Relaxed crystal structures

ScPt2In2 (Pmmn), relaxed in r2SCAN+rVV10:
{"group": "Pmmn", "origin": 2, "cell": {"a": 4.512, "b": 4.531, "c": 9.733}, "sites": [["Sc", "2a", 0.25, 0.25, 0.1715], ["Pt", "2b", 0.25, 0.75, 0.3333], ["Pt", "2b", 0.25, 0.75, 0.9899], ["In", "2a", 0.25, 0.25, 0.4999], ["In", "2a", 0.25, 0.25, 0.8242]]}

ScPt2In2 (P-3m1), relaxed in r2SCAN+rVV10:
{"group": "P-3m1", "cell": {"a": 4.564, "c": 5.483}, "sites": [["Sc", "1a", 0, 0, 0], ["Pt", "2d", "1/3", "2/3", 0.1561], ["In", "2d", "1/3", "2/3", 0.6488]]}

AcIr2In2 (I4/mmm), relaxed in r2SCAN+rVV10:
{"group": "I4/mmm", "cell": {"a": 4.38, "c": 11.769}, "sites": [["Ac", "2a", 0, 0, 0], ["Ir", "4e", 0, 0, 0.3959], ["In", "4d", 0, 0.5, 0.25]]}

AcIr2In2 (P4/nmm), relaxed in r2SCAN+rVV10:
{"group": "P4/nmm", "origin": 2, "cell": {"a": 4.555, "c": 10.907}, "sites": [["Ac", "2c", 0.25, 0.25, 0.2662], ["In", "2a", 0.75, 0.25, 0], ["Ir", "2c", 0.25, 0.25, 0.8654], ["Ir", "2b", 0.75, 0.25, 0.5], ["In", "2c", 0.25, 0.25, 0.6237]]}

LaCu2In2 (C2/m), relaxed in r2SCAN+rVV10:
{"group": "C2/m", "cell": {"a": 10.508, "b": 4.272, "c": 4.952, "beta": 106.65}, "sites": [["La", "2a", 0, 0, 0], ["Cu", "4i", 0.2661, 0, 0.8732], ["In", "4i", 0.3523, 0, 0.4287]]}

LaCu2In2 (C2/m), relaxed in PBEsol:
{"group": "C2/m", "cell": {"a": 10.426, "b": 4.242, "c": 4.946, "beta": 106.63}, "sites": [["La", "2a", 0, 0, 0], ["Cu", "4i", 0.2673, 0, 0.8745], ["In", "4i", 0.3532, 0, 0.4294]]}

ScNi2In2 (P-3m1), relaxed in r2SCAN+rVV10:
{"group": "P-3m1", "cell": {"a": 4.391, "c": 5.19}, "sites": [["Sc", "1a", 0, 0, 0], ["Ni", "2d", "1/3", "2/3", 0.1421], ["In", "2d", "1/3", "2/3", 0.6466]]}

SrIr2In2 (I4/mmm), relaxed in r2SCAN+rVV10:
{"group": "I4/mmm", "cell": {"a": 4.483, "c": 11.039}, "sites": [["Sr", "2a", 0, 0, 0], ["Ir", "4e", 0, 0, 0.3905], ["In", "4d", 0, 0.5, 0.25]]}

LaCu2In2 (P4/nmm), relaxed in r2SCAN+rVV10:
{"group": "P4/nmm", "origin": 2, "cell": {"a": 4.489, "c": 10.54}, "sites": [["La", "2c", 0.25, 0.25, 0.2607], ["In", "2a", 0.75, 0.25, 0], ["Cu", "2c", 0.25, 0.25, 0.8646], ["Cu", "2b", 0.75, 0.25, 0.5], ["In", "2c", 0.25, 0.25, 0.6229]]}

LaCu2In2 (P21/m), no spin, relaxed in r2SCAN+rVV10:
{"group": "P2_1/m", "cell": {"a": 4.556, "b": 4.441, "c": 10.494, "beta": 92.86}, "sites": [["La", "2e", 0.2723, 0.25, 0.2569], ["In", "2e", 0.7482, 0.25, -0.0002], ["Cu", "2e", 0.2323, 0.25, 0.8618], ["Cu", "2e", 0.671, 0.25, 0.5015], ["In", "2e", 0.1895, 0.25, 0.6163]]}
